Relaxed structures from a DFT study of the Ta-terminated rock-salt TaN(111) / C11b MoSi2(110) junction

They can include metastable forms and reference structures, such as a clean host or a free molecule. Learned potentials proposed many of the starting structures, and made any amorphous part.

The stack (15 Mo, 28 N, 30 Si and 28 Ta atoms), relaxed in r2SCAN under constraints:
101
Lattice="8.031 0 0 -4.0247 6.9497 0 0 0 34" pbc="T T F"
N 1.72 0.341 6.5
N 6.881 1.333 6.5
N 4.012 2.326 6.5
N 1.142 3.319 6.5
N -1.727 4.312 6.5
N 3.434 5.305 6.5
N 0.565 6.298 6.5
Ta 3.44 0.67 7.818
Ta 0.571 1.663 7.818
Ta 5.732 2.656 7.818
Ta 2.863 3.649 7.818
Ta -0.007 4.642 7.818
Ta -2.876 5.634 7.818
Ta 2.285 6.627 7.818
N 0 0.007 9.135
N 5.161 1 9.135
N 2.291 1.993 9.135
N -0.578 2.986 9.135
N 4.583 3.979 9.135
N 1.714 4.971 9.135
N -1.156 5.964 9.135
Ta 1.729 0.234 10.484
Ta 6.888 1.22 10.517
Ta 1.02 3.436 10.498
Ta -1.632 4.409 10.499
Ta 3.469 5.448 10.541
Ta 0.509 6.203 10.51
Ta 3.97 2.112 10.564
N 5.713 2.706 11.632
N 2.883 3.637 11.58
N 0.664 1.689 11.733
N 2.132 6.533 11.94
N 3.4 0.55 11.955
N -0.084 4.635 12.03
N -2.873 5.556 11.96
Ta 7.937 0.073 13.017
Ta 5.162 1.117 13.106
Ta 2.311 2.079 13.105
Ta -0.662 2.799 13.084
Ta 4.483 3.788 13.087
Ta 1.772 4.762 13.114
Ta -1.243 5.968 13.335
N 0.586 6.25 14.342
N -1.784 4.252 14.379
N 3.365 5.291 14.371
N 1.63 0.4 14.461
N 6.854 1.215 14.54
N 1.018 3.189 14.482
N 3.981 2.155 14.564
Ta 5.743 2.647 15.731
Ta 2.827 3.53 15.723
Ta -3.023 5.572 15.685
Ta 3.418 0.497 15.835
Ta -0.057 4.62 15.761
Ta 2.159 6.522 15.826
Ta 0.516 1.565 15.931
Si 4.503 3.842 17.93
Si 0.499 6.126 18.033
Si 3.373 6.147 18.047
Mo 5.905 1.462 18.113
Si 3.085 1.68 18.054
Si -0.846 3.769 18.058
Mo -2.106 6.211 18.136
Mo 1.776 3.857 18.171
Si 0.522 1.567 18.407
Si 5.209 0.374 20.33
Si -1.517 2.673 20.342
Mo 3.874 2.685 20.311
Si -2.813 5.005 20.323
Mo -0.168 5.017 20.341
Si 2.533 5.004 20.323
Mo -0.155 0.342 20.378
Si 2.535 0.364 20.354
Si 1.199 2.748 20.423
Si 0.509 1.507 22.61
Mo 5.874 1.53 22.596
Si 3.218 1.552 22.589
Si 4.525 3.827 22.59
Si -0.814 3.869 22.592
Mo 1.865 3.852 22.598
Mo -2.165 6.166 22.594
Si 0.499 6.15 22.584
Si 3.196 6.173 22.617
Mo -0.146 0.373 24.839
Si 2.519 0.353 24.839
Si 5.22 0.394 24.839
Si -1.5 2.669 24.839
Si 1.201 2.71 24.839
Mo 3.866 2.69 24.839
Si -2.818 5.027 24.839
Mo -0.152 5.006 24.839
Si 2.513 4.986 24.839
Si 0.51 1.511 27.085
Mo 5.875 1.531 27.085
Si 3.21 1.552 27.085
Mo 1.857 3.848 27.085
Si 4.522 3.827 27.085
Si -0.808 3.868 27.085
Si 0.504 6.144 27.085
Mo -2.162 6.165 27.085
Si 3.204 6.185 27.085

The stack (15 Mo, 28 N, 30 Si and 28 Ta atoms), relaxed in r2SCAN under constraints:
101
Lattice="8.031 0 0 -4.0247 6.9497 0 0 0 34" pbc="T T F"
N 1.72 0.341 6.5
N 6.881 1.333 6.5
N 4.012 2.326 6.5
N 1.142 3.319 6.5
N -1.727 4.312 6.5
N 3.434 5.305 6.5
N 0.565 6.298 6.5
Ta 3.44 0.67 7.818
Ta 0.571 1.663 7.818
Ta 5.732 2.656 7.818
Ta 2.863 3.649 7.818
Ta -0.007 4.642 7.818
Ta -2.876 5.634 7.818
Ta 2.285 6.627 7.818
N 0 0.007 9.135
N 5.161 1 9.135
N 2.291 1.993 9.135
N -0.578 2.986 9.135
N 4.583 3.979 9.135
N 1.714 4.971 9.135
N -1.156 5.964 9.135
Ta 1.668 0.251 10.492
Ta 3.901 2.473 10.534
Ta 1.131 3.306 10.514
Ta -1.721 4.398 10.496
Ta 3.549 5.26 10.52
Ta 0.474 6.148 10.516
Ta 7.068 1.379 10.564
N 2.256 6.627 11.586
N 3.454 0.718 11.687
N 5.733 2.632 11.651
N 0.771 1.642 11.945
N 2.759 3.74 11.934
N -0.035 4.57 11.95
N -2.806 5.623 12.016
Ta 7.911 0.016 13.054
Ta 5.219 0.971 13.059
Ta -0.62 2.846 13.07
Ta 4.608 3.832 13.082
Ta 1.687 5.175 13.142
Ta 2.489 2.01 13.216
Ta -0.996 6.104 13.162
N 1.146 3.379 14.349
N -1.672 4.323 14.288
N 1.667 0.315 14.41
N 3.475 5.274 14.379
N 6.934 1.272 14.541
N 4.196 2.24 14.567
N 0.659 6.38 14.622
Ta 2.941 3.588 15.721
Ta -0.014 4.682 15.739
Ta -2.846 5.569 15.705
Ta 3.368 0.628 15.849
Ta 0.673 1.746 15.813
Ta 5.855 2.673 15.758
Ta 2.449 6.609 15.912
Si -1.696 4.319 17.947
Si 2.326 1.997 18.015
Si 3.705 4.35 18.041
Si -0.517 1.947 18.055
Mo 4.939 1.926 18.143
Mo 1.052 4.262 18.14
Si -0.273 6.468 18.081
Mo -3.045 6.649 18.135
Si 2.299 6.557 18.385
Si 1.651 0.8 20.318
Si 0.305 3.121 20.318
Mo 2.991 3.103 20.35
Si 5.642 3.119 20.323
Mo -1.033 5.423 20.321
Si 4.343 5.452 20.337
Si 4.32 0.805 20.353
Mo 7.003 0.831 20.376
Si 1.634 5.374 20.417
Si -0.365 1.949 22.609
Si 2.331 1.974 22.578
Mo 4.997 1.957 22.596
Si -1.694 4.294 22.588
Mo 0.968 4.27 22.602
Si 3.646 4.252 22.589
Mo -3.043 6.593 22.595
Si -0.386 6.569 22.586
Si 2.321 6.615 22.607
Si 1.636 0.78 24.837
Si 4.337 0.821 24.837
Mo 7.002 0.8 24.837
Si 0.318 3.137 24.837
Mo 2.984 3.117 24.837
Si 5.649 3.096 24.837
Mo -1.035 5.433 24.837
Si 1.63 5.413 24.837
Si 4.331 5.454 24.837
Si -0.373 1.938 27.083
Si 2.328 1.979 27.083
Mo 4.993 1.958 27.083
Si -1.691 4.295 27.083
Mo 0.974 4.275 27.083
Si 3.64 4.254 27.083
Mo -3.044 6.591 27.083
Si -0.379 6.571 27.083
Si 2.322 6.612 27.083

The stack (15 Mo, 28 N, 30 Si and 28 Ta atoms), relaxed in r2SCAN under constraints:
101
Lattice="8.031 0 0 -4.0247 6.9497 0 0 0 34" pbc="T T F"
N 1.72 0.341 6.5
N 6.881 1.333 6.5
N 4.012 2.326 6.5
N 1.142 3.319 6.5
N -1.727 4.312 6.5
N 3.434 5.305 6.5
N 0.565 6.298 6.5
Ta 3.44 0.67 7.818
Ta 0.571 1.663 7.818
Ta 5.732 2.656 7.818
Ta 2.863 3.649 7.818
Ta -0.007 4.642 7.818
Ta -2.876 5.634 7.818
Ta 2.285 6.627 7.818
N 0 0.007 9.135
N 5.161 1 9.135
N 2.291 1.993 9.135
N -0.578 2.986 9.135
N 4.583 3.979 9.135
N 1.714 4.971 9.135
N -1.156 5.964 9.135
Ta 1.894 0.402 10.479
Ta 3.899 2.307 10.495
Ta 1.223 3.313 10.501
Ta -1.604 4.34 10.534
Ta 3.371 5.136 10.5
Ta 0.445 6.257 10.521
Ta 7.032 1.455 10.609
N -2.921 5.696 11.623
N 2.312 6.646 11.589
N 5.634 2.637 11.742
N 0.729 1.623 11.914
N 3.525 0.675 11.99
N 2.896 3.573 12.004
N 0.194 4.609 11.958
Ta -0.615 2.921 13.017
Ta -1.2 5.831 13.032
Ta 5.374 0.94 13.112
Ta 4.727 4.083 13.083
Ta 1.906 5.134 13.142
Ta 4.008 6.86 13.095
Ta 2.342 1.909 13.313
N 1.198 3.354 14.334
N 4.089 2.317 14.363
N 0.585 6.221 14.393
N 1.746 0.205 14.463
N 7.066 1.394 14.471
N -1.612 4.29 14.502
N 3.617 5.214 14.56
Ta 3.563 0.581 15.719
Ta 5.744 2.631 15.704
Ta 2.421 6.651 15.654
Ta 0.722 1.692 15.779
Ta 2.888 3.579 15.82
Ta 0.165 4.563 15.82
Ta -2.753 5.571 15.932
Si 5.308 0.935 17.91
Si 1.275 3.266 18.033
Si -0.175 5.767 18.038
Si -0.104 0.908 18.06
Mo -1.341 3.338 18.1
Si 4.125 3.315 18.052
Mo 2.64 5.555 18.124
Mo 2.55 0.994 18.155
Si -2.747 5.665 18.401
Si 3.298 2.144 20.314
Si 5.984 2.146 20.313
Mo 0.596 2.162 20.338
Si -0.731 4.453 20.34
Si 1.945 4.462 20.317
Mo 0.608 6.779 20.297
Si 3.255 6.762 20.338
Mo 4.618 4.428 20.368
Si -2.06 6.84 20.413
Si -0.052 1.01 22.584
Mo 2.626 0.992 22.588
Si 5.287 0.966 22.58
Mo -1.402 3.305 22.583
Si 1.261 3.29 22.575
Si 3.959 3.312 22.607
Si -2.752 5.596 22.602
Si -0.044 5.642 22.577
Mo 2.612 5.619 22.584
Mo 0.609 2.146 24.829
Si 3.275 2.125 24.829
Si 5.975 2.166 24.829
Si -0.744 4.442 24.829
Si 1.957 4.483 24.829
Mo 4.622 4.462 24.829
Si -2.062 6.799 24.829
Mo 0.603 6.779 24.829
Si 3.268 6.758 24.829
Si -0.047 1.008 27.074
Mo 2.619 0.988 27.074
Si 5.284 0.967 27.074
Mo -1.4 3.304 27.074
Si 1.265 3.284 27.074
Si 3.966 3.325 27.074
Si -2.753 5.6 27.074
Si -0.053 5.641 27.074
Mo 2.612 5.621 27.074

One of the parted halves (28 N and 28 Ta atoms), relaxed in r2SCAN with the first 21 atoms held:
56
Lattice="8.031 0 0 -4.0247 6.9497 0 0 0 34" pbc="T T F"
N 1.72 0.341 6.5
N 6.881 1.333 6.5
N 4.012 2.326 6.5
N 1.142 3.319 6.5
N -1.727 4.312 6.5
N 3.434 5.305 6.5
N 0.565 6.298 6.5
Ta 3.44 0.67 7.818
Ta 0.571 1.663 7.818
Ta 5.732 2.656 7.818
Ta 2.863 3.649 7.818
Ta -0.007 4.642 7.818
Ta -2.876 5.634 7.818
Ta 2.285 6.627 7.818
N 0 0.007 9.135
N 5.161 1 9.135
N 2.291 1.993 9.135
N -0.578 2.986 9.135
N 4.583 3.979 9.135
N 1.714 4.971 9.135
N -1.156 5.964 9.135
Ta 6.956 1.339 10.514
Ta 1.054 3.388 10.488
Ta -1.645 4.28 10.486
Ta 3.398 5.308 10.474
Ta 0.59 6.157 10.475
Ta 1.547 0.406 10.555
Ta 4.03 2.474 10.602
N 3.442 0.655 11.527
N -2.828 5.588 11.788
N 5.872 2.643 11.9
N 2.692 3.76 11.9
N 2.234 6.618 11.902
N 0.542 1.87 11.966
N -0.034 4.659 11.993
Ta 0.077 0.067 12.971
Ta 4.539 3.928 12.973
Ta 5 1.019 13.051
Ta 2.413 1.942 13.051
Ta -1.17 6.17 13.082
Ta 1.623 5.047 13.322
Ta -0.588 3.088 13.394
N 6.815 1.293 14.352
N 1.282 3.244 14.43
N -1.867 4.488 14.363
N 3.457 5.361 14.354
N 1.642 0.431 14.458
N 3.987 2.426 14.466
N 0.521 6.428 14.512
Ta -0.031 4.7 15.622
Ta 3.396 0.738 15.699
Ta 0.492 1.714 15.691
Ta 5.699 2.749 15.663
Ta 2.848 3.775 15.747
Ta 2.314 6.689 15.732
Ta -2.92 5.701 15.751

One of the parted halves (15 Mo and 30 Si atoms), relaxed in r2SCAN with the first 18 atoms held:
45
Lattice="8.031 0 0 -4.0247 6.9497 0 0 0 34" pbc="T T F"
Si 1.636 0.78 24.837
Si 4.337 0.821 24.837
Mo 7.002 0.8 24.837
Si 0.318 3.137 24.837
Mo 2.984 3.117 24.837
Si 5.649 3.096 24.837
Mo -1.035 5.433 24.837
Si 1.63 5.413 24.837
Si 4.331 5.454 24.837
Si -0.373 1.938 27.083
Si 2.328 1.979 27.083
Mo 4.993 1.958 27.083
Si -1.691 4.295 27.083
Mo 0.974 4.275 27.083
Si 3.64 4.254 27.083
Mo -3.044 6.591 27.083
Si -0.379 6.571 27.083
Si 2.322 6.612 27.083
Si -0.382 1.918 18.117
Si 2.342 1.999 18.116
Si 3.63 4.236 18.117
Si -1.677 4.315 18.117
Si -0.389 6.551 18.116
Si 2.335 6.633 18.116
Mo 4.995 1.959 18.205
Mo 0.976 4.275 18.206
Mo -3.042 6.592 18.206
Si 1.636 0.777 20.325
Si 4.34 0.823 20.325
Si 0.321 3.14 20.326
Si 5.649 3.094 20.326
Si 1.63 5.411 20.326
Si 4.334 5.457 20.326
Mo 7.004 0.8 20.374
Mo 2.985 3.117 20.374
Mo -1.034 5.434 20.374
Si -0.367 1.946 22.591
Si 2.324 1.971 22.591
Mo 4.994 1.958 22.603
Si -1.695 4.288 22.591
Mo 0.975 4.275 22.603
Si 3.645 4.263 22.591
Mo -3.043 6.592 22.603
Si -0.374 6.579 22.591
Si 2.318 6.604 22.591
